Relaxed structures from a DFT study of Ge on Ga's site at the antiphase boundary on (110) in GaP (F-43m); after sliding sideways from the ideal structure

They can include metastable forms, forms that only their symmetry keeps from distorting, and reference structures, such as a clean host or a free molecule. Many lattices were held, and may come from another functional. Learned potentials proposed many of the starting structures, and made any amorphous part.

A periodic cell with the fault and a point defect at one site (107 Ga, 1 Ge and 108 P atoms, charge +1), relaxed in r2SCAN:
216
Lattice="0 10.9329 0 -11.5961 0 0 0 0 34.8195" pbc="T T T"
Ga -9.664 2.949 0.94
Ga -5.799 2.949 0.948
Ga -1.934 2.949 0.94
P -7.734 4.313 0.94
P -3.864 4.313 0.939
P -0.001 4.312 0.936
Ga -9.661 8.411 0.948
Ga -5.799 8.402 0.949
Ga -1.937 8.411 0.948
P -7.729 9.773 0.935
P -3.869 9.773 0.935
P -0.001 9.773 0.954
Ga -7.725 0.207 2.847
Ga -3.873 0.207 2.847
Ga -0.001 0.231 2.852
P -9.659 1.575 2.891
P -5.799 1.578 2.897
P -1.939 1.575 2.891
Ga -7.737 5.673 2.862
Ga -3.861 5.673 2.861
Ga -0.001 5.68 2.851
P -5.799 7.033 2.903
P -9.67 7.051 2.905
P -1.929 7.051 2.904
Ga -9.676 2.96 4.807
Ga -5.799 2.954 4.828
Ga -1.921 2.961 4.807
P -7.737 4.309 4.789
P -3.861 4.309 4.789
P -0.001 4.324 4.78
Ga -9.64 8.418 4.845
Ga -5.799 8.412 4.831
Ga -1.958 8.417 4.845
P -7.724 9.786 4.777
P -3.874 9.786 4.777
P -0.002 9.796 4.807
Ga -7.712 0.06 6.798
Ga -3.885 0.06 6.797
Ge -0.001 0.085 6.806
P -9.671 1.496 6.758
P -5.799 1.514 6.758
P -1.927 1.496 6.758
Ga -7.728 5.548 6.796
Ga -3.869 5.548 6.796
Ga 0 5.551 6.796
P -9.663 6.968 6.753
P -5.799 6.969 6.756
P -1.934 6.968 6.753
Ga -7.728 4.006 8.64
Ga -3.868 4.006 8.64
Ga 0 4.018 8.647
P -9.675 2.579 8.688
P -5.798 2.587 8.689
P -1.92 2.579 8.688
P -5.798 8.045 8.685
P -9.653 8.06 8.671
P -1.944 8.06 8.672
Ga -0.001 9.434 8.712
Ga -7.716 9.477 8.659
Ga -3.88 9.477 8.659
Ga -9.649 1.142 10.622
Ga -5.798 1.143 10.617
Ga -1.947 1.142 10.622
Ga -9.667 6.608 10.617
Ga -5.798 6.597 10.61
Ga -1.929 6.609 10.617
P -7.738 5.243 10.651
P -3.857 5.243 10.651
P 0 5.246 10.658
P -7.726 10.709 10.664
P -3.87 10.709 10.664
P 0 10.731 10.66
P -9.663 2.525 12.545
P -5.798 2.528 12.541
P -1.933 2.525 12.545
P -9.662 7.989 12.543
P -5.798 7.981 12.54
P -1.934 7.99 12.543
Ga -7.732 3.893 12.587
Ga -3.864 3.893 12.587
Ga 0 3.89 12.589
Ga 0 9.349 12.587
Ga -7.727 9.351 12.592
Ga -3.869 9.352 12.592
Ga -9.661 1.154 14.495
Ga -5.798 1.159 14.493
Ga -1.934 1.154 14.495
P -7.731 5.257 14.504
P -3.864 5.257 14.504
P 0 5.257 14.505
Ga -9.663 6.621 14.496
Ga -5.798 6.621 14.496
Ga -1.932 6.621 14.496
P -7.728 10.723 14.504
P -3.867 10.723 14.504
P 0 10.724 14.497
P -9.663 2.521 16.429
P -5.798 2.523 16.429
P -1.932 2.521 16.429
Ga -7.731 3.888 16.434
Ga -3.864 3.888 16.434
Ga 0.001 3.888 16.435
P -9.663 7.99 16.428
P -5.797 7.989 16.429
P -1.932 7.99 16.428
Ga -7.729 9.356 16.435
Ga -3.866 9.356 16.435
Ga 0.001 9.355 16.431
Ga -9.663 1.155 18.376
Ga -5.798 1.156 18.375
Ga -1.932 1.155 18.376
P -7.731 5.258 18.352
P -3.864 5.258 18.352
P 0 5.258 18.352
Ga -9.663 6.622 18.375
Ga -5.798 6.621 18.375
Ga -1.932 6.622 18.375
P -7.73 10.724 18.354
P -3.865 10.724 18.354
P 0 10.724 18.35
P -9.663 2.524 20.315
P -5.798 2.524 20.315
P -1.932 2.524 20.315
Ga -7.73 3.889 20.278
Ga -3.865 3.889 20.278
Ga 0 3.89 20.278
P -9.663 7.991 20.314
P -5.798 7.99 20.315
P -1.932 7.991 20.314
Ga -7.73 9.355 20.279
Ga -3.865 9.355 20.279
Ga 0 9.356 20.277
P -7.731 5.248 22.197
P -3.865 5.248 22.197
P 0 5.248 22.197
P -7.73 10.715 22.197
P -3.865 10.715 22.197
P 0 10.715 22.196
Ga -9.663 1.14 22.252
Ga -5.798 1.14 22.253
Ga -1.933 1.14 22.252
Ga -9.663 6.607 22.252
Ga -5.798 6.606 22.253
Ga -1.933 6.607 22.252
P -9.664 2.594 24.169
P -5.798 2.595 24.169
P -1.933 2.594 24.169
Ga -7.731 4.011 24.209
Ga -3.865 4.011 24.209
Ga 0 4.011 24.209
P -9.663 8.061 24.169
P -5.798 8.061 24.169
P -1.933 8.061 24.169
Ga -7.731 9.477 24.209
Ga -3.865 9.477 24.209
Ga 0 9.477 24.209
Ga -7.731 0.092 26.052
Ga -3.866 0.092 26.052
Ga 0 0.091 26.054
P -9.664 1.508 26.093
P -5.798 1.509 26.093
P -1.933 1.508 26.093
Ga -7.731 5.558 26.052
Ga -3.865 5.558 26.052
Ga 0 5.558 26.052
P -9.664 6.975 26.093
P -5.798 6.975 26.093
P -1.933 6.975 26.093
Ga -9.664 2.962 28.008
Ga -5.798 2.963 28.008
Ga -1.933 2.962 28.008
Ga -9.664 8.429 28.008
Ga -5.798 8.429 28.008
Ga -1.933 8.429 28.008
P -7.732 4.321 28.065
P -3.865 4.321 28.065
P 0 4.321 28.065
P -7.731 9.787 28.065
P -3.866 9.787 28.065
P 0 9.787 28.068
P -9.664 1.577 29.947
P -5.799 1.578 29.947
P -1.933 1.577 29.947
P -9.664 7.045 29.948
P -5.799 7.044 29.947
P -1.933 7.045 29.948
Ga -7.731 0.213 29.982
Ga -3.866 0.213 29.982
Ga -0.001 0.213 29.987
Ga -7.732 5.679 29.983
Ga -3.865 5.679 29.983
Ga -0.001 5.68 29.983
Ga -9.665 2.945 31.884
Ga -5.799 2.946 31.885
Ga -1.933 2.945 31.884
P -7.732 4.31 31.909
P -3.865 4.31 31.909
P -0.001 4.31 31.908
Ga -9.664 8.413 31.887
Ga -5.799 8.412 31.885
Ga -1.934 8.413 31.886
P -7.731 9.777 31.908
P -3.867 9.777 31.908
P -0.001 9.777 31.916
Ga -7.729 0.212 33.826
Ga -3.869 0.212 33.826
Ga -0.001 0.212 33.836
P -9.664 1.577 33.832
P -5.799 1.581 33.833
P -1.934 1.577 33.832
Ga -7.732 5.679 33.826
Ga -3.866 5.679 33.826
Ga -0.001 5.679 33.825
P -9.665 7.045 33.834
P -5.799 7.043 33.831
P -1.933 7.046 33.834

A periodic cell with the fault and a point defect at one site (107 Ga, 1 Ge and 108 P atoms, charge +1), relaxed in r2SCAN:
216
Lattice="0 10.9329 0 -11.5961 0 0 0 0 34.8195" pbc="T T T"
Ga -5.794 2.939 0.943
Ga -1.939 2.94 0.943
Ga -9.664 2.967 0.937
P -7.726 4.308 0.931
P -3.867 4.308 0.934
P -0.007 4.308 0.931
Ga -9.665 8.414 0.947
P -11.593 9.784 0.946
P -7.737 9.784 0.946
P -3.867 9.764 0.942
Ga -5.805 8.404 0.958
Ga -1.928 8.404 0.958
Ga -11.584 5.677 2.836
Ga -7.745 5.678 2.836
Ga -7.707 0.2 2.875
Ga -3.867 0.194 2.859
Ga -0.027 0.201 2.875
P -9.665 1.584 2.916
P -5.791 1.576 2.897
P -1.942 1.576 2.897
Ga -3.866 5.665 2.854
P -9.665 7.049 2.901
P -5.803 7.028 2.909
P -1.93 7.028 2.91
Ga -5.783 2.928 4.842
Ga -1.95 2.928 4.842
Ge -9.664 2.952 4.84
P -11.586 4.309 4.786
P -7.743 4.309 4.785
P -3.866 4.321 4.788
Ga -9.665 8.424 4.84
Ga -5.794 8.414 4.839
Ga -1.939 8.414 4.839
P -7.728 9.776 4.788
P -3.866 9.779 4.786
P -0.005 9.777 4.789
P -9.664 1.499 6.75
Ga -7.708 0.079 6.794
Ga -3.866 0.073 6.803
Ga -0.024 0.08 6.795
P -5.791 1.505 6.767
P -1.941 1.505 6.767
Ga -3.866 5.549 6.809
Ga -11.587 5.557 6.826
Ga -7.742 5.557 6.825
P -9.664 6.98 6.76
P -5.8 6.966 6.753
P -1.932 6.966 6.753
P -9.664 2.601 8.671
P -5.795 2.59 8.691
P -1.937 2.59 8.691
Ga -7.721 4.008 8.66
Ga -3.866 4.012 8.657
Ga -0.011 4.008 8.661
P -9.664 8.058 8.689
P -5.807 8.056 8.678
P -1.925 8.056 8.678
Ga -11.588 9.479 8.659
Ga -7.74 9.479 8.659
Ga -3.866 9.468 8.65
Ga -9.664 1.131 10.611
Ga -5.794 1.137 10.616
Ga -1.937 1.138 10.617
Ga -9.664 6.606 10.617
Ga -5.8 6.609 10.612
Ga -1.931 6.61 10.612
P -7.732 5.247 10.661
P 0 5.247 10.662
P -3.866 5.252 10.659
P -7.729 10.714 10.661
P -3.866 10.706 10.657
P -0.002 10.714 10.661
P -9.664 2.525 12.534
P -5.796 2.524 12.542
P -1.935 2.523 12.542
P -9.664 7.99 12.544
P -5.799 7.99 12.541
P -1.932 7.99 12.541
Ga -7.729 3.888 12.588
Ga -3.866 3.893 12.587
Ga -0.002 3.888 12.588
Ga -7.731 9.354 12.59
Ga -3.866 9.354 12.588
Ga 0 9.354 12.59
Ga -9.664 1.155 14.488
Ga -5.797 1.156 14.493
Ga -1.934 1.156 14.493
P -7.731 5.256 14.503
P -3.866 5.258 14.504
P 0 5.256 14.503
Ga -9.664 6.621 14.494
Ga -5.799 6.622 14.492
Ga -1.932 6.622 14.492
P -7.731 10.725 14.503
P -3.866 10.723 14.504
P -0.001 10.725 14.503
P -9.664 2.523 16.425
P -5.798 2.523 16.428
P -1.933 2.523 16.428
Ga -7.731 3.889 16.433
Ga -3.866 3.89 16.433
Ga 0 3.889 16.433
P -9.664 7.989 16.428
P -5.799 7.989 16.427
P -1.932 7.99 16.427
Ga -7.731 9.356 16.433
Ga -3.866 9.355 16.433
Ga 0 9.356 16.433
Ga -9.663 1.156 18.371
Ga -5.798 1.156 18.373
Ga -1.933 1.156 18.373
P -7.731 5.258 18.352
P -3.866 5.259 18.352
P 0 5.259 18.352
Ga -9.664 6.623 18.373
Ga -5.799 6.623 18.373
Ga -1.933 6.623 18.373
P -7.731 10.725 18.352
P -3.866 10.724 18.352
P 0 10.725 18.352
P -9.664 2.525 20.313
P -5.798 2.525 20.314
P -1.933 2.525 20.314
Ga -7.731 3.89 20.276
Ga -3.866 3.89 20.276
Ga 0 3.89 20.276
P -9.664 7.992 20.314
P -5.799 7.991 20.314
P -1.933 7.992 20.314
Ga -7.731 9.357 20.276
Ga -3.866 9.356 20.276
Ga 0 9.357 20.276
P -7.731 5.249 22.196
P -3.866 5.249 22.196
P 0 5.249 22.196
P -7.731 10.716 22.196
P -3.866 10.715 22.196
P -0.001 10.716 22.196
Ga -9.664 1.141 22.25
Ga -5.798 1.141 22.251
Ga -1.934 1.141 22.25
Ga -9.664 6.608 22.25
Ga -5.799 6.607 22.251
Ga -1.933 6.608 22.25
P -9.664 2.595 24.169
P -5.799 2.595 24.168
P -1.933 2.595 24.168
Ga -7.732 4.012 24.207
Ga -3.866 4.012 24.207
Ga -0.001 4.012 24.207
P -9.664 8.062 24.168
P -5.799 8.062 24.168
P -1.933 8.062 24.168
Ga -7.732 9.478 24.207
Ga -3.866 9.478 24.207
Ga -0.001 9.478 24.207
Ga -7.731 0.092 26.051
Ga -3.866 0.092 26.051
Ga -0.001 0.092 26.051
P -9.664 1.508 26.094
P -5.799 1.509 26.093
P -1.934 1.509 26.093
Ga -7.732 5.559 26.05
Ga -3.866 5.559 26.05
Ga -0.001 5.559 26.05
P -9.664 6.976 26.093
P -5.799 6.976 26.093
P -1.933 6.976 26.093
Ga -9.664 2.963 28.009
Ga -5.799 2.963 28.006
Ga -1.934 2.963 28.006
Ga -9.664 8.43 28.007
Ga -5.799 8.43 28.007
Ga -1.933 8.43 28.007
P -7.732 4.321 28.064
P -3.866 4.321 28.065
P -0.001 4.321 28.064
P -7.732 9.788 28.066
P -3.866 9.787 28.065
P -0.001 9.788 28.066
P -5.798 1.579 29.947
P -1.934 1.579 29.947
P -9.664 7.045 29.947
P -5.8 7.044 29.948
P -1.933 7.045 29.948
Ga -7.731 0.214 29.983
Ga -3.866 0.213 29.982
Ga -0.001 0.214 29.983
P -9.664 1.579 29.952
Ga -7.732 5.679 29.98
Ga -3.866 5.68 29.981
Ga -0.001 5.679 29.981
Ga -9.665 2.947 31.891
Ga -5.797 2.945 31.884
Ga -1.936 2.945 31.885
P -7.731 4.309 31.909
P -3.866 4.313 31.91
P -0.002 4.309 31.909
Ga -9.665 8.413 31.883
Ga -5.799 8.412 31.885
Ga -1.933 8.412 31.885
P -7.732 9.777 31.91
P -3.866 9.775 31.908
P -0.001 9.777 31.91
Ga -7.728 0.21 33.828
Ga -3.866 0.202 33.829
Ga -0.004 0.21 33.828
P -9.664 1.574 33.844
P -5.796 1.574 33.832
P -1.937 1.574 33.832
Ga -7.732 5.682 33.82
Ga -3.866 5.681 33.827
Ga -0.001 5.682 33.82
P -9.665 7.048 33.833
P -5.801 7.048 33.836
P -1.932 7.048 33.836

A periodic cell with the fault and a point defect at one site (107 Ga, 1 Ge and 108 P atoms, charge +1), relaxed in r2SCAN:
216
Lattice="0 10.9329 0 -11.5961 0 0 0 0 34.8195" pbc="T T T"
Ga -9.675 2.943 0.93
Ga -5.798 2.932 0.948
Ga -1.922 2.943 0.929
P -7.735 4.295 0.946
P -3.862 4.296 0.946
P 0 4.312 0.938
P -7.724 9.771 0.932
P -3.874 9.771 0.932
Ga -9.641 8.397 0.968
Ga -5.799 8.39 0.953
Ga -1.957 8.397 0.968
P -0.001 9.784 0.951
Ga -7.714 0.175 2.862
Ga -3.882 0.176 2.862
Ge 0 0.202 2.866
P -9.674 1.562 2.904
P -5.798 1.576 2.903
P -1.922 1.563 2.903
Ga -7.728 5.663 2.865
Ga -3.869 5.663 2.864
Ga 0 5.671 2.864
P -9.662 7.034 2.906
P -5.799 7.033 2.905
P -1.935 7.034 2.906
P -7.735 4.303 4.781
P -3.861 4.303 4.781
P 0 4.323 4.79
Ga -9.639 8.417 4.834
Ga -5.798 8.408 4.846
Ga -1.958 8.417 4.834
P -7.723 9.784 4.796
P -3.874 9.785 4.795
P 0 9.796 4.782
Ga -5.798 2.948 4.85
Ga -9.677 2.959 4.871
Ga -1.919 2.959 4.872
Ga -7.724 0.085 6.815
Ga -3.872 0.085 6.815
Ga 0 0.106 6.815
P -9.658 1.505 6.771
P -5.798 1.508 6.766
P -1.938 1.505 6.771
Ga -7.737 5.549 6.8
Ga -3.859 5.549 6.8
Ga 0 5.556 6.811
P -9.669 6.979 6.756
P -5.798 6.962 6.757
P -1.927 6.979 6.755
Ga 0 9.462 8.646
P -9.664 2.595 8.692
P -5.798 2.598 8.687
P -1.932 2.595 8.692
Ga -7.733 4.014 8.655
Ga -3.863 4.014 8.655
Ga 0 4.012 8.658
P -5.798 8.05 8.683
P -9.661 8.057 8.684
P -1.935 8.057 8.683
Ga -7.727 9.471 8.656
Ga -3.869 9.472 8.656
Ga -9.662 1.138 10.614
Ga -5.798 1.143 10.613
Ga -1.934 1.138 10.614
Ga -9.663 6.605 10.614
Ga -5.798 6.606 10.614
Ga -1.933 6.606 10.614
P 0 10.714 10.647
P -7.731 5.248 10.661
P -3.865 5.248 10.66
P 0 5.249 10.662
P -7.729 10.713 10.659
P -3.867 10.714 10.659
P -9.663 2.523 12.542
P -5.798 2.524 12.542
P -1.932 2.523 12.542
P -9.663 7.992 12.54
P -5.798 7.991 12.541
P -1.933 7.992 12.54
Ga -7.731 3.889 12.586
Ga -3.865 3.889 12.586
Ga 0 3.888 12.588
Ga -7.729 9.357 12.587
Ga -3.866 9.357 12.587
Ga 0 9.357 12.579
Ga -9.663 1.156 14.491
Ga -5.798 1.157 14.491
Ga -1.932 1.156 14.491
P -7.731 5.259 14.502
P -3.864 5.259 14.502
P 0 5.259 14.503
Ga -9.663 6.623 14.49
Ga -5.798 6.623 14.49
Ga -1.932 6.623 14.49
P -7.73 10.725 14.503
P -3.865 10.725 14.503
P 0 10.725 14.498
P -9.663 2.524 16.427
P -5.798 2.525 16.427
P -1.932 2.524 16.427
Ga -7.731 3.891 16.43
Ga -3.865 3.891 16.43
Ga 0 3.891 16.431
P -9.663 7.991 16.426
P -5.798 7.99 16.427
P -1.932 7.991 16.426
Ga -7.73 9.357 16.431
Ga -3.865 9.357 16.431
Ga 0 9.357 16.428
P 0 10.726 18.35
Ga -9.663 1.157 18.371
Ga -5.798 1.157 18.371
Ga -1.933 1.157 18.371
P -7.731 5.26 18.351
P -3.865 5.26 18.351
P 0 5.26 18.351
Ga -9.663 6.624 18.371
Ga -5.798 6.623 18.37
Ga -1.932 6.624 18.371
P -7.73 10.726 18.351
P -3.865 10.726 18.351
P -9.663 2.526 20.313
P -5.798 2.526 20.313
P -1.932 2.526 20.313
Ga -7.731 3.891 20.274
Ga -3.865 3.891 20.274
Ga 0 3.892 20.274
P -9.663 7.993 20.313
P -5.798 7.992 20.313
P -1.932 7.993 20.313
Ga -7.73 9.357 20.274
Ga -3.865 9.358 20.274
Ga 0 9.358 20.273
Ga -9.663 1.142 22.247
Ga -5.798 1.142 22.248
Ga -1.933 1.142 22.247
P -7.731 5.25 22.195
P -3.865 5.25 22.195
P 0 5.25 22.195
Ga -9.663 6.609 22.247
Ga -5.798 6.608 22.248
Ga -1.933 6.609 22.247
P -7.73 10.717 22.195
P -3.865 10.717 22.195
P 0 10.717 22.196
P -9.664 2.595 24.167
P -5.798 2.596 24.167
P -1.932 2.595 24.167
Ga -7.731 4.012 24.204
Ga -3.865 4.012 24.204
Ga 0 4.012 24.204
P -9.663 8.062 24.168
P -5.798 8.062 24.167
P -1.933 8.062 24.168
Ga -7.731 9.478 24.204
Ga -3.865 9.478 24.204
Ga 0 9.478 24.206
Ga -7.73 0.092 26.048
Ga -3.866 0.092 26.048
Ga -7.731 5.559 26.049
Ga -3.865 5.559 26.049
Ga 0 5.559 26.048
Ga 0 0.092 26.051
P -9.663 1.509 26.091
P -5.798 1.51 26.091
P -1.933 1.509 26.091
P -9.664 6.976 26.092
P -5.798 6.975 26.092
P -1.933 6.976 26.092
Ga -9.664 2.962 28.003
Ga -5.798 2.963 28.004
Ga -1.932 2.962 28.003
Ga -9.663 8.43 28.005
Ga -5.798 8.429 28.004
Ga -1.933 8.43 28.005
P -7.732 4.32 28.064
P -3.865 4.32 28.064
P 0 4.321 28.063
P -7.73 9.788 28.063
P -3.866 9.788 28.063
P 0 9.787 28.069
P -9.663 1.576 29.945
P -5.798 1.58 29.947
P -1.933 1.576 29.945
P -9.664 7.045 29.947
P -5.798 7.043 29.945
P -1.932 7.045 29.947
Ga -7.729 0.212 29.979
Ga -3.868 0.212 29.979
Ga 0 0.213 29.987
Ga -7.731 5.679 29.98
Ga -3.865 5.679 29.98
Ga 0 5.68 29.978
Ga -9.663 2.948 31.876
Ga -5.798 2.948 31.884
Ga -1.934 2.949 31.876
P -7.733 4.313 31.91
P -3.864 4.313 31.91
P 0 4.311 31.907
Ga -9.661 8.41 31.885
Ga -5.798 8.402 31.886
Ga -1.936 8.41 31.885
P -7.729 9.772 31.906
P -3.868 9.772 31.906
P 0 9.772 31.92
Ga -7.725 0.205 33.82
Ga -3.872 0.205 33.82
Ga -0.001 0.233 33.816
P -9.658 1.576 33.825
P -5.799 1.576 33.829
P -1.939 1.576 33.824
Ga -7.737 5.67 33.835
Ga -3.861 5.67 33.835
Ga -0.001 5.677 33.825
P -5.799 7.032 33.836
P -1.928 7.05 33.839
P -9.669 7.05 33.84

A periodic cell with the fault and a point defect at one site (107 Ga, 1 Ge and 108 P atoms, charge +1), relaxed in r2SCAN:
216
Lattice="0 10.9329 0 -11.5961 0 0 0 0 34.8195" pbc="T T T"
P -11.587 4.295 0.941
P -7.74 4.295 0.941
P -3.866 4.309 0.942
P -7.728 9.763 0.941
P -3.866 9.764 0.942
P -0.003 9.763 0.942
Ge -9.663 2.939 0.955
Ga -5.78 2.907 0.959
Ga -1.951 2.907 0.96
Ga -9.664 8.403 0.959
Ga -5.794 8.394 0.959
Ga -1.937 8.394 0.96
Ga -7.707 0.199 2.853
Ga -3.865 0.191 2.868
Ga -0.023 0.2 2.853
P -9.663 1.583 2.886
P -5.79 1.573 2.912
P -1.94 1.573 2.913
Ga -11.583 5.676 2.893
Ga -7.743 5.676 2.893
Ga -3.865 5.666 2.875
P -9.663 7.047 2.908
P -5.802 7.03 2.901
P -1.928 7.03 2.901
P -7.725 4.316 4.798
P -3.865 4.318 4.795
P -0.004 4.316 4.798
Ga -5.804 8.423 4.843
Ga -1.926 8.424 4.843
P -11.589 9.797 4.785
P -7.737 9.796 4.785
P -3.865 9.776 4.787
Ga -9.663 2.978 4.861
Ga -5.792 2.955 4.857
Ga -1.938 2.955 4.857
Ga -9.663 8.43 4.854
Ga -7.727 0.088 6.81
Ga -3.865 0.082 6.807
Ga -0.003 0.088 6.81
P -9.663 1.5 6.755
P -5.796 1.504 6.765
P -1.935 1.505 6.765
Ga -7.73 5.561 6.815
Ga -3.865 5.562 6.809
Ga 0 5.561 6.815
P -9.663 6.977 6.763
P -5.8 6.978 6.76
P -1.93 6.979 6.76
P -9.663 2.595 8.678
P -5.796 2.595 8.687
P -1.934 2.595 8.687
Ga -7.729 4.01 8.655
Ga -3.865 4.015 8.654
Ga -0.001 4.01 8.655
P -9.663 8.061 8.689
P -5.799 8.061 8.687
P -1.932 8.061 8.687
Ga -7.731 9.476 8.656
Ga -3.865 9.476 8.655
Ga 0 9.476 8.656
Ga -9.664 1.142 10.608
Ga -5.797 1.142 10.613
Ga -1.934 1.143 10.613
Ga -9.663 6.607 10.613
Ga -5.799 6.608 10.612
Ga -1.933 6.608 10.612
P -7.731 5.249 10.66
P 0 5.249 10.66
P -3.865 5.25 10.661
P -7.731 10.718 10.659
P -3.866 10.716 10.66
P 0 10.718 10.659
P -9.664 2.526 12.539
P -5.798 2.526 12.542
P -1.933 2.527 12.542
P -9.664 7.993 12.541
P -5.799 7.993 12.541
P -1.933 7.993 12.541
Ga -7.731 3.891 12.585
Ga -3.866 3.892 12.586
Ga 0 3.891 12.585
Ga -7.731 9.358 12.584
Ga -3.866 9.358 12.585
Ga 0 9.359 12.584
Ga -9.664 1.158 14.487
Ga -5.798 1.158 14.489
Ga -1.934 1.158 14.489
P -7.731 5.26 14.503
P -3.866 5.261 14.503
P 0 5.26 14.503
Ga -9.664 6.625 14.489
Ga -5.799 6.625 14.489
Ga -1.933 6.625 14.489
P -7.731 10.727 14.503
P -3.866 10.726 14.503
P -0.001 10.727 14.503
P -9.664 2.525 16.427
P -5.799 2.526 16.428
P -1.933 2.525 16.427
Ga -7.732 3.891 16.429
Ga -3.866 3.892 16.429
Ga -0.001 3.892 16.429
P -9.664 7.992 16.427
P -5.799 7.992 16.427
P -1.933 7.992 16.427
Ga -7.732 9.358 16.429
Ga -3.866 9.358 16.429
Ga -0.001 9.358 16.429
Ga -9.664 1.158 18.369
Ga -5.799 1.158 18.369
Ga -1.934 1.158 18.369
P -7.732 5.26 18.352
P -3.866 5.26 18.352
P -0.001 5.26 18.351
Ga -9.664 6.625 18.369
Ga -5.799 6.624 18.369
Ga -1.933 6.625 18.369
P -7.732 10.727 18.352
P -3.866 10.726 18.352
P -0.001 10.727 18.351
P -9.664 2.526 20.314
P -5.799 2.526 20.313
P -1.934 2.526 20.313
Ga -7.732 3.891 20.272
Ga -3.866 3.891 20.272
Ga -0.001 3.891 20.272
P -9.664 7.993 20.313
P -5.799 7.992 20.313
P -1.933 7.993 20.313
Ga -7.732 9.358 20.272
Ga -3.866 9.357 20.272
Ga -0.001 9.358 20.272
Ga -9.664 1.141 22.247
Ga -5.799 1.141 22.245
Ga -1.934 1.141 22.245
P -7.732 5.25 22.195
P -0.001 5.25 22.195
P -3.866 5.25 22.195
Ga -9.664 6.608 22.245
Ga -5.799 6.608 22.246
Ga -1.934 6.608 22.246
P -7.732 10.716 22.195
P -3.866 10.716 22.195
P -0.001 10.716 22.195
P -9.664 2.595 24.17
P -5.799 2.595 24.167
P -1.934 2.595 24.167
Ga -7.732 4.011 24.202
Ga -3.866 4.012 24.202
Ga -0.001 4.011 24.202
P -9.664 8.061 24.167
P -5.799 8.061 24.168
P -1.933 8.061 24.168
Ga -7.732 9.478 24.203
Ga -3.866 9.477 24.203
Ga -0.001 9.478 24.203
Ga -7.731 0.092 26.047
Ga -3.866 0.091 26.046
Ga -0.002 0.092 26.047
Ga -7.732 5.557 26.046
Ga -3.866 5.558 26.046
Ga -0.001 5.557 26.045
P -9.664 1.507 26.095
P -5.798 1.509 26.091
P -1.934 1.509 26.091
P -9.665 6.974 26.091
P -5.8 6.974 26.092
P -1.933 6.975 26.092
Ga -9.665 2.962 28.008
Ga -5.797 2.961 28.002
Ga -1.936 2.962 28.002
Ga -9.665 8.429 28.001
Ga -5.799 8.428 28.003
Ga -1.933 8.428 28.003
P -7.731 4.318 28.062
P -3.866 4.323 28.064
P -0.002 4.319 28.063
P -7.732 9.787 28.064
P -3.866 9.785 28.062
P 0 9.787 28.064
P -5.796 1.573 29.944
P -1.936 1.573 29.944
P -9.664 7.046 29.945
P -5.801 7.047 29.948
P -1.931 7.047 29.949
Ga -7.728 0.21 29.98
Ga -3.866 0.201 29.982
Ga -0.004 0.21 29.98
P -9.664 1.573 29.957
Ga -7.731 5.681 29.972
Ga -3.866 5.681 29.98
Ga -0.001 5.682 29.973
Ga -5.792 2.937 31.878
Ga -1.939 2.937 31.878
Ga -9.664 2.966 31.873
P -7.725 4.306 31.901
P -3.866 4.307 31.905
P -0.007 4.307 31.901
Ga -9.664 8.411 31.882
Ga -5.804 8.404 31.893
Ga -1.927 8.404 31.893
P -11.591 9.782 31.915
P -7.737 9.782 31.914
P -3.866 9.763 31.912
Ga -7.706 0.197 33.846
Ga -3.865 0.19 33.832
Ga -0.025 0.198 33.846
P -9.664 1.584 33.848
P -5.79 1.573 33.829
P -1.941 1.574 33.829
Ga -11.584 5.676 33.808
Ga -7.743 5.676 33.808
Ga -3.865 5.664 33.826
P -9.664 7.047 33.834
P -5.801 7.029 33.841
P -1.929 7.029 33.842
